Relaxed structures: Pm-3m SrTiO3(100) on F-43m CdSe(100)

5 cells of SrTiO3(100) on 4 of CdSe(100), with [02-1] along [01-1]; the film is strained by −0.9% and −0.9% in the plane and +0.8% along its normal. The learned potential PET-MAD placed the film on the substrate, for up to three pairs of terminations. DFT then relaxed up to 6 Å on each side of the interface, with the rest of the substrate held and the rest of the film rigid, and the same atoms of each slab alone.

The interface (32 Cd, 75 O, 32 Se, 25 Sr and 25 Ti atoms), relaxed in r2SCAN+rVV10:
189
Lattice="0 8.6421 0 -8.6421 0 0 0 0 56" pbc="T T F"
Cd -4.329 4.314 6.944
Cd -0.008 8.635 6.944
Se -2.452 -0.001 7.062
Se -6.773 4.32 7.062
Se -1.885 4.318 7.062
Se -6.206 8.639 7.062
Cd -6.486 2.158 8.618
Cd -2.165 2.159 8.622
Cd -6.486 6.48 8.622
Cd -2.165 6.479 8.618
Se -0.004 2.148 10.169
Se -4.327 2.174 10.169
Se -4.325 6.469 10.169
Se -0.006 6.495 10.169
Cd -4.321 0 11.686
Cd 0 0 11.686
Cd -4.321 4.321 11.686
Cd 0 4.321 11.686
Se -6.482 0 13.214
Se -2.16 0 13.214
Se -6.482 4.321 13.214
Se -2.16 4.321 13.214
Cd -6.482 2.16 14.741
Cd -2.16 2.16 14.741
Cd -6.482 6.482 14.741
Cd -2.16 6.482 14.741
Se -4.321 2.16 16.269
Se 0 2.16 16.269
Se -4.321 6.482 16.269
Se 0 6.482 16.269
Cd -4.321 0 17.797
Cd 0 0 17.797
Cd -4.321 4.321 17.797
Cd 0 4.321 17.797
Se -6.482 0 19.325
Se -2.16 0 19.325
Se -6.482 4.321 19.325
Se -2.16 4.321 19.325
Cd -6.482 2.16 20.852
Cd -2.16 2.16 20.852
Cd -6.482 6.482 20.852
Cd -2.16 6.482 20.852
Se -4.321 2.16 22.38
Se 0 2.16 22.38
Se -4.321 6.482 22.38
Se 0 6.482 22.38
Cd -4.321 0 23.908
Cd 0 0 23.908
Cd -4.321 4.321 23.908
Cd 0 4.321 23.908
Se -6.489 4.376 25.373
Se -6.473 8.58 25.372
Se -2.154 4.336 25.481
Se -2.166 8.628 25.484
Cd -6.483 2.156 26.732
Cd -2.155 2.163 27.027
Cd -6.476 6.479 26.972
Cd -2.15 6.48 27.083
Se -8.524 1.644 28.406
Se -4.436 2.681 28.401
Se -8.55 6.351 28.614
Se -4.398 6.601 28.612
Cd -5.178 0.351 29.17
Cd -7.737 3.965 29.171
O -5.62 0.389 31.314
O -7.287 3.929 31.312
O -2.134 2.159 31.5
O -3.755 5.561 31.547
O -0.507 7.402 31.548
Sr -8.215 1.264 31.58
Sr -4.692 3.055 31.579
Sr -1.316 4.796 31.62
Sr -6.452 6.48 31.555
Sr -2.948 8.165 31.621
O -6.453 2.159 33.323
Ti -5.588 0.431 33.422
O -3.876 1.281 33.384
Ti -2.132 2.159 33.353
O -0.388 3.037 33.382
Ti -7.318 3.887 33.422
O -5.604 4.752 33.394
O -8.174 5.605 33.38
Ti -3.86 5.612 33.387
Ti -0.404 7.348 33.388
O -4.732 7.355 33.38
O -7.302 8.208 33.396
O -1.267 0.442 33.5
O -2.997 3.876 33.5
O -2.132 6.48 33.519
O -5.598 0.448 35.351
Sr -8.218 1.283 35.415
O -2.132 2.159 35.419
Sr -4.688 3.035 35.415
O -7.309 3.871 35.351
Sr -1.293 4.754 35.418
O -3.902 5.623 35.421
Sr -6.453 6.481 35.413
O -0.362 7.338 35.422
Sr -2.971 8.207 35.418
Ti -5.589 0.431 37.347
O -1.268 0.431 37.347
O -3.86 1.295 37.347
O -6.453 2.159 37.347
Ti -2.132 2.159 37.347
O -0.403 3.023 37.347
Ti -7.317 3.888 37.347
O -2.996 3.888 37.347
O -5.589 4.752 37.347
O -8.181 5.616 37.347
Ti -3.86 5.616 37.347
O -2.132 6.48 37.347
O -4.724 7.345 37.347
Ti -0.403 7.345 37.347
O -7.317 8.209 37.347
O -5.589 0.431 39.314
Sr -8.181 1.295 39.314
O -2.132 2.159 39.314
Sr -4.724 3.023 39.314
O -7.317 3.888 39.314
Sr -1.268 4.752 39.314
O -3.86 5.616 39.314
Sr -6.453 6.48 39.314
O -0.403 7.345 39.314
Sr -2.996 8.209 39.314
Ti -5.589 0.431 41.281
O -1.268 0.431 41.281
O -3.86 1.295 41.281
O -6.453 2.159 41.281
Ti -2.132 2.159 41.281
O -0.403 3.023 41.281
Ti -7.317 3.888 41.281
O -2.996 3.888 41.281
O -5.589 4.752 41.281
O -8.181 5.616 41.281
Ti -3.86 5.616 41.281
O -2.132 6.48 41.281
O -4.724 7.345 41.281
Ti -0.403 7.345 41.281
O -7.317 8.209 41.281
O -5.589 0.431 43.247
Sr -8.181 1.295 43.247
O -2.132 2.159 43.247
Sr -4.724 3.023 43.247
O -7.317 3.888 43.247
Sr -1.268 4.752 43.247
O -3.86 5.616 43.247
Sr -6.453 6.48 43.247
O -0.403 7.345 43.247
Sr -2.996 8.209 43.247
Ti -5.597 0.446 45.179
O -1.264 0.422 45.197
O -3.854 1.282 45.198
O -6.449 2.15 45.197
Ti -2.14 2.174 45.179
O -0.397 3.01 45.198
Ti -7.325 3.902 45.179
O -2.992 3.878 45.197
O -5.582 4.739 45.198
O -8.178 5.607 45.197
Ti -3.869 5.631 45.179
O -2.125 6.467 45.198
O -4.721 7.335 45.197
Ti -0.412 7.359 45.179
O -7.311 8.195 45.198
O -5.58 0.425 47.157
O -2.123 2.153 47.157
O -7.309 3.882 47.157
O -3.852 5.61 47.157
O -0.395 7.339 47.157
Sr -8.192 1.302 47.253
Sr -4.735 3.031 47.253
Sr -1.278 4.759 47.253
Sr -6.463 6.487 47.253
Sr -3.006 8.216 47.253
Ti -5.632 0.442 49.006
Ti -2.175 2.171 49.006
Ti -7.361 3.899 49.006
Ti -3.904 5.627 49.006
Ti -0.447 7.356 49.006
O -1.228 0.421 49.102
O -3.82 1.284 49.105
O -6.414 2.149 49.102
O -0.363 3.013 49.105
O -2.957 3.878 49.102
O -5.549 4.741 49.105
O -8.142 5.606 49.102
O -2.092 6.47 49.105
O -4.685 7.335 49.102
O -7.277 8.198 49.105

The strained slab of Pm-3m SrTiO3(100) alone (75 O, 25 Sr and 25 Ti atoms), relaxed in r2SCAN+rVV10:
125
Lattice="0 8.6421 0 -8.6421 0 0 0 0 30.72" pbc="T T F"
O -5.583 0.431 6.536
O -2.127 2.159 6.536
O -7.312 3.888 6.536
O -3.855 5.616 6.536
O -0.398 7.344 6.536
Sr -8.176 1.297 6.734
Sr -4.719 3.026 6.734
Sr -1.262 4.754 6.734
Sr -6.448 6.483 6.734
Sr -2.991 8.211 6.734
Ti -5.584 0.433 8.455
O -1.263 0.431 8.498
O -3.855 1.295 8.498
O -6.448 2.159 8.498
Ti -2.127 2.161 8.455
O -0.398 3.023 8.498
Ti -7.312 3.889 8.455
O -2.991 3.888 8.498
O -5.583 4.752 8.498
O -8.177 5.616 8.498
Ti -3.856 5.618 8.455
O -2.127 6.48 8.498
O -4.72 7.345 8.498
Ti -0.399 7.346 8.455
O -7.312 8.209 8.498
O -5.584 0.431 10.468
Sr -8.175 1.297 10.509
O -2.127 2.16 10.468
Sr -4.718 3.025 10.509
O -7.312 3.888 10.468
Sr -1.261 4.754 10.509
O -3.855 5.617 10.468
Sr -6.446 6.482 10.509
O -0.399 7.345 10.468
Sr -2.99 8.21 10.509
Ti -5.583 0.432 12.421
O -1.262 0.432 12.421
O -3.855 1.296 12.421
O -6.448 2.16 12.421
Ti -2.127 2.16 12.421
O -0.398 3.025 12.421
Ti -7.312 3.889 12.421
O -2.991 3.889 12.421
O -5.583 4.753 12.421
O -8.176 5.617 12.421
Ti -3.855 5.617 12.421
O -2.127 6.481 12.421
O -4.719 7.346 12.421
Ti -0.398 7.346 12.421
O -7.312 8.21 12.421
O -5.583 0.432 14.388
Sr -8.176 1.296 14.388
O -2.127 2.16 14.388
Sr -4.719 3.025 14.388
O -7.312 3.889 14.388
Sr -1.262 4.753 14.388
O -3.855 5.617 14.388
Sr -6.448 6.481 14.388
O -0.398 7.346 14.388
Sr -2.991 8.21 14.388
Ti -5.583 0.432 16.354
O -1.262 0.432 16.354
O -3.855 1.296 16.354
O -6.448 2.16 16.354
Ti -2.127 2.16 16.354
O -0.398 3.025 16.354
Ti -7.312 3.889 16.354
O -2.991 3.889 16.354
O -5.583 4.753 16.354
O -8.176 5.617 16.354
Ti -3.855 5.617 16.354
O -2.127 6.481 16.354
O -4.719 7.346 16.354
Ti -0.398 7.346 16.354
O -7.312 8.21 16.354
O -5.583 0.432 18.321
Sr -8.176 1.296 18.321
O -2.127 2.16 18.321
Sr -4.719 3.025 18.321
O -7.312 3.889 18.321
Sr -1.262 4.753 18.321
O -3.855 5.617 18.321
Sr -6.448 6.481 18.321
O -0.398 7.346 18.321
Sr -2.991 8.21 18.321
Ti -5.592 0.447 20.253
O -1.259 0.423 20.271
O -3.848 1.283 20.272
O -6.444 2.151 20.271
Ti -2.135 2.175 20.253
O -0.392 3.011 20.272
Ti -7.32 3.904 20.253
O -2.987 3.88 20.271
O -5.577 4.74 20.272
O -8.172 5.608 20.271
Ti -3.863 5.632 20.253
O -2.12 6.468 20.272
O -4.715 7.336 20.271
Ti -0.406 7.36 20.253
O -7.305 8.197 20.272
O -5.575 0.426 22.231
O -2.118 2.154 22.231
O -7.303 3.883 22.231
O -3.846 5.611 22.231
O -0.39 7.34 22.231
Sr -8.186 1.303 22.327
Sr -4.73 3.032 22.327
Sr -1.273 4.76 22.327
Sr -6.458 6.489 22.327
Sr -3.001 8.217 22.327
Ti -5.627 0.443 24.08
Ti -2.17 2.172 24.08
Ti -7.355 3.9 24.08
Ti -3.899 5.628 24.08
Ti -0.442 7.357 24.08
O -1.223 0.422 24.176
O -3.815 1.286 24.179
O -6.408 2.151 24.176
O -0.358 3.014 24.179
O -2.951 3.879 24.176
O -5.543 4.742 24.179
O -8.137 5.607 24.176
O -2.087 6.471 24.179
O -4.68 7.336 24.176
O -7.272 8.199 24.179

The interface (32 Cd, 75 O, 32 Se, 25 Sr and 25 Ti atoms), relaxed in r2SCAN+rVV10:
189
Lattice="0 8.6421 0 -8.6421 0 0 0 0 56" pbc="T T F"
Cd -4.329 4.314 7.028
Cd -0.008 8.635 7.028
Se -2.452 -0.001 7.146
Se -6.773 4.32 7.146
Se -1.885 4.318 7.146
Se -6.206 8.639 7.146
Cd -6.486 2.158 8.702
Cd -2.165 2.159 8.706
Cd -6.486 6.48 8.706
Cd -2.165 6.479 8.702
Se -0.004 2.148 10.253
Se -4.327 2.174 10.253
Se -4.325 6.469 10.253
Se -0.006 6.495 10.253
Cd -4.321 0 11.77
Cd 0 0 11.77
Cd -4.321 4.321 11.77
Cd 0 4.321 11.77
Se -6.482 0 13.297
Se -2.16 0 13.297
Se -6.482 4.321 13.297
Se -2.16 4.321 13.297
Cd -6.482 2.16 14.825
Cd -2.16 2.16 14.825
Cd -6.482 6.482 14.825
Cd -2.16 6.482 14.825
Se -4.321 2.16 16.353
Se 0 2.16 16.353
Se -4.321 6.482 16.353
Se 0 6.482 16.353
Cd -4.321 0 17.881
Cd 0 0 17.881
Cd -4.321 4.321 17.881
Cd 0 4.321 17.881
Se -6.482 0 19.408
Se -2.16 0 19.408
Se -6.482 4.321 19.408
Se -2.16 4.321 19.408
Cd -6.482 2.16 20.936
Cd -2.16 2.16 20.936
Cd -6.482 6.482 20.936
Cd -2.16 6.482 20.936
Se -4.321 2.16 22.464
Se 0 2.16 22.464
Se -4.321 6.482 22.464
Se 0 6.482 22.464
Cd -4.321 0 23.992
Cd 0 0 23.992
Cd -4.321 4.321 23.992
Cd 0 4.321 23.992
Se -6.494 4.302 25.514
Se -2.141 4.459 25.51
Se -6.475 8.6 25.508
Se -2.173 8.557 25.501
Cd -2.207 2.192 26.832
Cd -6.51 2.101 27.042
Cd -6.397 6.451 27.067
Cd -2.097 6.51 27.251
Se -4.317 2.998 28.332
Se -0.169 1.367 28.398
Se -8.487 6.143 28.649
Se -4.318 6.93 28.647
Cd -3.892 0.783 29.402
Cd -0.102 3.659 29.408
O -5.444 0.59 31.223
O -2.047 2.228 31.221
O -7.221 3.942 31.17
O -2.881 8.322 31.218
O -1.149 4.778 31.258
Ti -7.997 5.843 31.322
Ti -4.5 7.311 31.334
Ti -1.035 0.582 31.412
Ti -6.239 2.289 31.445
O -6.318 6.574 31.411
O -8.058 1.4 31.536
Ti -2.824 3.941 31.47
O -0.277 7.459 31.534
O -4.596 3.157 31.571
O -3.702 5.69 31.581
Sr -3.709 1.356 33.23
Sr -0.211 3.155 33.247
Sr -1.952 6.586 33.243
Sr -7.114 8.32 33.226
O -1.252 0.59 33.283
O -6.322 2.27 33.299
O -2.705 3.901 33.307
Sr -5.459 4.866 33.269
O -8.046 5.62 33.265
O -4.575 7.532 33.273
O -8.035 1.391 35.231
O -4.569 3.125 35.232
Ti -8.026 5.722 35.236
O -3.718 5.703 35.193
O -6.302 6.579 35.228
Ti -4.559 7.45 35.235
O -0.244 7.451 35.195
O -5.439 0.537 35.266
Ti -1.114 0.544 35.257
Ti -6.292 2.263 35.276
O -1.982 2.255 35.316
O -7.167 3.981 35.271
Ti -2.827 3.981 35.275
O -1.12 4.865 35.286
O -2.84 8.291 35.28
O -1.114 0.531 37.203
Sr -3.706 1.395 37.203
O -6.299 2.26 37.203
Sr -0.249 3.124 37.203
O -2.842 3.988 37.203
Sr -5.435 4.852 37.203
O -8.027 5.716 37.203
Sr -1.978 6.581 37.203
O -4.571 7.445 37.203
Sr -7.163 8.309 37.203
O -5.435 0.531 39.17
Ti -1.114 0.531 39.17
O -8.027 1.395 39.17
Ti -6.299 2.26 39.17
O -1.978 2.26 39.17
O -4.571 3.124 39.17
O -7.163 3.988 39.17
Ti -2.842 3.988 39.17
O -1.114 4.852 39.17
Ti -8.027 5.716 39.17
O -3.706 5.716 39.17
O -6.299 6.581 39.17
Ti -4.571 7.445 39.17
O -0.249 7.445 39.17
O -2.842 8.309 39.17
O -1.114 0.531 41.137
Sr -3.706 1.395 41.137
O -6.299 2.26 41.137
Sr -0.249 3.124 41.137
O -2.842 3.988 41.137
Sr -5.435 4.852 41.137
O -8.027 5.716 41.137
Sr -1.978 6.581 41.137
O -4.571 7.445 41.137
Sr -7.163 8.309 41.137
O -5.435 0.531 43.103
Ti -1.114 0.531 43.103
O -8.027 1.395 43.103
Ti -6.299 2.26 43.103
O -1.978 2.26 43.103
O -4.571 3.124 43.103
O -7.163 3.988 43.103
Ti -2.842 3.988 43.103
O -1.114 4.852 43.103
Ti -8.027 5.716 43.103
O -3.706 5.716 43.103
O -6.299 6.581 43.103
Ti -4.571 7.445 43.103
O -0.249 7.445 43.103
O -2.842 8.309 43.103
Sr -3.701 1.398 45.013
Sr -0.244 3.126 45.013
Sr -5.429 4.854 45.013
Sr -1.972 6.583 45.013
Sr -7.158 8.311 45.013
O -1.115 0.529 45.05
O -6.301 2.257 45.05
O -2.844 3.986 45.05
O -8.029 5.714 45.05
O -4.572 7.443 45.05
O -5.438 0.528 47.027
O -8.028 1.393 47.026
O -1.981 2.257 47.027
O -4.571 3.121 47.026
O -7.166 3.985 47.027
O -1.114 4.85 47.026
O -3.709 5.714 47.027
O -6.3 6.578 47.026
O -0.252 7.442 47.027
O -2.843 8.306 47.026
Ti -1.107 0.536 47.069
Ti -6.292 2.264 47.069
Ti -2.835 3.993 47.069
Ti -8.021 5.721 47.069
Ti -4.564 7.449 47.069
Sr -3.699 1.401 48.788
Sr -0.242 3.129 48.788
Sr -5.427 4.857 48.788
Sr -1.97 6.586 48.788
Sr -7.156 8.314 48.788
O -1.117 0.527 48.985
O -6.302 2.255 48.985
O -2.845 3.984 48.985
O -8.03 5.712 48.985
O -4.574 7.441 48.985

The strained slab of Pm-3m SrTiO3(100) alone (75 O, 25 Sr and 25 Ti atoms), relaxed in r2SCAN+rVV10:
125
Lattice="0 8.6421 0 -8.6421 0 0 0 0 30.72" pbc="T T F"
O -5.398 0.524 6.546
O -7.992 1.387 6.546
O -1.941 2.252 6.546
O -4.534 3.115 6.546
O -7.127 3.981 6.546
O -1.078 4.844 6.546
O -3.67 5.71 6.546
O -6.263 6.572 6.547
O -0.213 7.438 6.546
O -2.806 8.301 6.547
Ti -1.156 0.55 6.632
Ti -6.342 2.278 6.632
Ti -2.885 4.007 6.632
Ti -8.07 5.736 6.632
Ti -4.613 7.464 6.632
Sr -3.719 1.403 8.376
Sr -0.262 3.132 8.377
Sr -5.448 4.861 8.376
Sr -1.991 6.589 8.376
Sr -7.176 8.317 8.377
O -1.104 0.532 8.482
O -6.29 2.261 8.482
O -2.833 3.989 8.482
O -8.018 5.718 8.482
O -4.561 7.446 8.482
O -5.429 0.535 10.451
Ti -1.122 0.538 10.463
O -8.023 1.396 10.451
Ti -6.307 2.267 10.463
O -1.973 2.263 10.451
O -4.566 3.125 10.451
O -7.158 3.992 10.451
Ti -2.851 3.995 10.463
O -1.109 4.853 10.451
Ti -8.036 5.723 10.463
O -3.701 5.72 10.451
O -6.294 6.582 10.45
O -0.244 7.449 10.451
Ti -4.579 7.452 10.463
O -2.837 8.31 10.451
O -1.114 0.536 12.4
Sr -3.707 1.4 12.4
O -6.299 2.264 12.4
Sr -0.25 3.128 12.4
O -2.842 3.993 12.4
Sr -5.435 4.857 12.4
O -8.028 5.721 12.4
Sr -1.978 6.585 12.4
O -4.571 7.449 12.4
Sr -7.163 8.313 12.4
O -5.435 0.536 14.367
Ti -1.114 0.536 14.367
O -8.028 1.4 14.367
Ti -6.299 2.264 14.367
O -1.978 2.264 14.367
O -4.571 3.128 14.367
O -7.163 3.993 14.367
Ti -2.842 3.993 14.367
O -1.114 4.857 14.367
Ti -8.028 5.721 14.367
O -3.707 5.721 14.367
O -6.299 6.585 14.367
Ti -4.571 7.449 14.367
O -0.25 7.449 14.367
O -2.842 8.313 14.367
O -1.114 0.536 16.333
Sr -3.707 1.4 16.333
O -6.299 2.264 16.333
Sr -0.25 3.128 16.333
O -2.842 3.993 16.333
Sr -5.435 4.857 16.333
O -8.028 5.721 16.333
Sr -1.978 6.585 16.333
O -4.571 7.449 16.333
Sr -7.163 8.313 16.333
O -5.435 0.536 18.3
Ti -1.114 0.536 18.3
O -8.028 1.4 18.3
Ti -6.299 2.264 18.3
O -1.978 2.264 18.3
O -4.571 3.128 18.3
O -7.163 3.993 18.3
Ti -2.842 3.993 18.3
O -1.114 4.857 18.3
Ti -8.028 5.721 18.3
O -3.707 5.721 18.3
O -6.299 6.585 18.3
Ti -4.571 7.449 18.3
O -0.25 7.449 18.3
O -2.842 8.313 18.3
O -1.116 0.533 20.247
Sr -3.701 1.402 20.209
O -6.301 2.262 20.247
Sr -0.244 3.13 20.209
O -2.844 3.99 20.247
Sr -5.429 4.859 20.209
O -8.029 5.719 20.247
Sr -1.973 6.587 20.209
O -4.572 7.447 20.247
Sr -7.158 8.316 20.209
O -5.438 0.533 22.223
O -8.028 1.397 22.223
O -1.981 2.261 22.223
O -4.571 3.126 22.223
O -7.166 3.99 22.223
O -1.115 4.854 22.223
O -3.709 5.718 22.223
O -6.3 6.582 22.223
O -0.252 7.447 22.223
O -2.843 8.311 22.223
Ti -1.107 0.54 22.266
Ti -6.293 2.268 22.266
Ti -2.836 3.997 22.266
Ti -8.021 5.725 22.266
Ti -4.564 7.454 22.266
Sr -3.699 1.405 23.985
Sr -0.242 3.133 23.985
Sr -5.428 4.862 23.985
Sr -1.971 6.59 23.985
Sr -7.156 8.319 23.985
O -1.117 0.531 24.182
O -6.302 2.26 24.182
O -2.845 3.988 24.182
O -8.031 5.716 24.182
O -4.574 7.445 24.182

The interface (32 Cd, 75 O, 32 Se, 25 Sr and 25 Ti atoms), relaxed in r2SCAN+rVV10:
189
Lattice="0 8.6421 0 -8.6421 0 0 0 0 60.48" pbc="T T F"
Se -6.499 4.314 7.65
Se -2.178 8.635 7.65
Cd -2.158 1.644 9.523
Cd -6.486 2.676 9.534
Cd -6.479 5.965 9.523
Cd -2.165 6.997 9.534
Se -4.322 2.162 10.98
Se -0.007 2.163 10.986
Se -4.329 6.485 10.986
Se -0.001 6.483 10.98
Cd -8.619 0.001 12.527
Cd -4.342 0.005 12.53
Cd -4.298 4.322 12.527
Cd -0.021 4.327 12.53
Se -6.482 0 14.048
Se -2.16 0 14.048
Se -6.482 4.321 14.048
Se -2.16 4.321 14.048
Cd -6.482 2.16 15.576
Cd -2.16 2.16 15.576
Cd -6.482 6.482 15.576
Cd -2.16 6.482 15.576
Se -4.321 2.16 17.103
Se 0 2.16 17.103
Se -4.321 6.482 17.103
Se 0 6.482 17.103
Cd -4.321 0 18.631
Cd 0 0 18.631
Cd -4.321 4.321 18.631
Cd 0 4.321 18.631
Se -6.482 0 20.159
Se -2.16 0 20.159
Se -6.482 4.321 20.159
Se -2.16 4.321 20.159
Cd -6.482 2.16 21.687
Cd -2.16 2.16 21.687
Cd -6.482 6.482 21.687
Cd -2.16 6.482 21.687
Se -4.321 2.16 23.214
Se 0 2.16 23.214
Se -4.321 6.482 23.214
Se 0 6.482 23.214
Cd -4.321 0 24.742
Cd 0 0 24.742
Cd -4.321 4.321 24.742
Cd 0 4.321 24.742
Se -6.482 0 26.27
Se -2.16 0 26.27
Se -6.482 4.321 26.27
Se -2.16 4.321 26.27
Cd -2.146 2.139 27.799
Cd -6.517 2.18 27.788
Cd -6.469 6.458 27.783
Cd -2.114 6.496 27.773
Se -4.336 1.98 29.343
Se -4.281 6.234 29.273
Se -8.611 6.805 29.291
Se -0.006 2.439 29.387
Cd -4.798 8.367 30.674
Cd -7.98 0.384 30.821
Cd -3.761 4.068 30.804
Cd -0.462 4.748 30.773
Se -2.122 4.54 32.638
Se -6.414 8.169 32.592
O -2.231 0.206 35.182
O -7.441 1.999 35.21
O -4.04 3.666 35.203
O -0.434 5.419 35.213
O -5.654 7.071 35.219
Sr -4.856 1.08 35.363
Sr -1.361 2.797 35.361
Sr -6.555 4.548 35.394
Sr -3.108 6.273 35.36
Sr -8.298 7.977 35.377
O -6.558 0.215 37.127
Ti -2.24 0.218 37.101
O -3.094 1.948 37.143
Ti -7.426 1.95 37.108
Ti -3.968 3.672 37.105
O -2.235 4.536 37.116
Ti -0.506 5.401 37.113
Ti -5.689 7.129 37.131
O -0.506 1.073 37.156
O -5.695 2.803 37.188
O -8.289 3.675 37.193
O -4.822 5.401 37.196
O -7.417 6.273 37.19
O -1.379 7.127 37.156
O -3.965 8.005 37.163
O -2.234 0.221 39.131
O -7.422 1.931 39.139
O -3.946 3.668 39.136
O -0.521 5.406 39.137
O -5.687 7.146 39.137
Sr -4.825 1.087 39.155
Sr -1.371 2.808 39.154
Sr -6.556 4.534 39.158
Sr -3.095 6.267 39.154
Sr -8.289 8 39.155
O -6.555 0.218 41.079
Ti -2.234 0.218 41.079
O -0.506 1.082 41.079
Ti -7.419 1.946 41.079
O -3.098 1.946 41.079
O -5.691 2.81 41.079
O -8.284 3.675 41.079
Ti -3.962 3.675 41.079
O -2.234 4.539 41.079
O -4.827 5.403 41.079
Ti -0.506 5.403 41.079
O -7.419 6.267 41.079
Ti -5.691 7.131 41.079
O -1.37 7.131 41.079
O -3.962 7.996 41.079
O -2.234 0.218 43.045
Sr -4.827 1.082 43.045
O -7.419 1.946 43.045
Sr -1.37 2.81 43.045
O -3.962 3.675 43.045
Sr -6.555 4.539 43.045
O -0.506 5.403 43.045
Sr -3.098 6.267 43.045
O -5.691 7.131 43.045
Sr -8.284 7.996 43.045
O -6.555 0.218 45.012
Ti -2.234 0.218 45.012
O -0.506 1.082 45.012
Ti -7.419 1.946 45.012
O -3.098 1.946 45.012
O -5.691 2.81 45.012
O -8.284 3.675 45.012
Ti -3.962 3.675 45.012
O -2.234 4.539 45.012
O -4.827 5.403 45.012
Ti -0.506 5.403 45.012
O -7.419 6.267 45.012
Ti -5.691 7.131 45.012
O -1.37 7.131 45.012
O -3.962 7.996 45.012
O -2.234 0.218 46.979
Sr -4.827 1.082 46.979
O -7.419 1.946 46.979
Sr -1.37 2.81 46.979
O -3.962 3.675 46.979
Sr -6.555 4.539 46.979
O -0.506 5.403 46.979
Sr -3.098 6.267 46.979
O -5.691 7.131 46.979
Sr -8.284 7.996 46.979
O -6.551 0.208 48.929
Ti -2.242 0.232 48.911
O -0.499 1.069 48.929
O -3.094 1.937 48.929
Ti -7.428 1.961 48.911
O -5.684 2.797 48.929
O -8.28 3.665 48.929
Ti -3.971 3.689 48.911
O -2.227 4.525 48.929
O -4.823 5.394 48.929
Ti -0.514 5.418 48.911
O -7.413 6.254 48.929
Ti -5.699 7.146 48.911
O -1.366 7.122 48.929
O -3.956 7.982 48.929
O -2.225 0.212 50.889
O -7.411 1.94 50.889
O -3.954 3.668 50.889
O -0.497 5.397 50.889
O -5.682 7.125 50.889
Sr -4.837 1.089 50.984
Sr -1.38 2.817 50.984
Sr -6.565 4.546 50.984
Sr -3.108 6.274 50.984
Sr -8.294 8.003 50.984
Ti -2.277 0.229 52.737
Ti -7.463 1.957 52.737
Ti -4.006 3.686 52.737
Ti -0.549 5.414 52.737
Ti -5.734 7.143 52.737
O -6.516 0.208 52.834
O -0.466 1.071 52.837
O -3.059 1.936 52.834
O -5.651 2.8 52.837
O -8.244 3.665 52.834
O -2.194 4.528 52.837
O -4.787 5.393 52.834
O -7.379 6.256 52.837
O -1.33 7.121 52.834
O -3.922 7.985 52.837
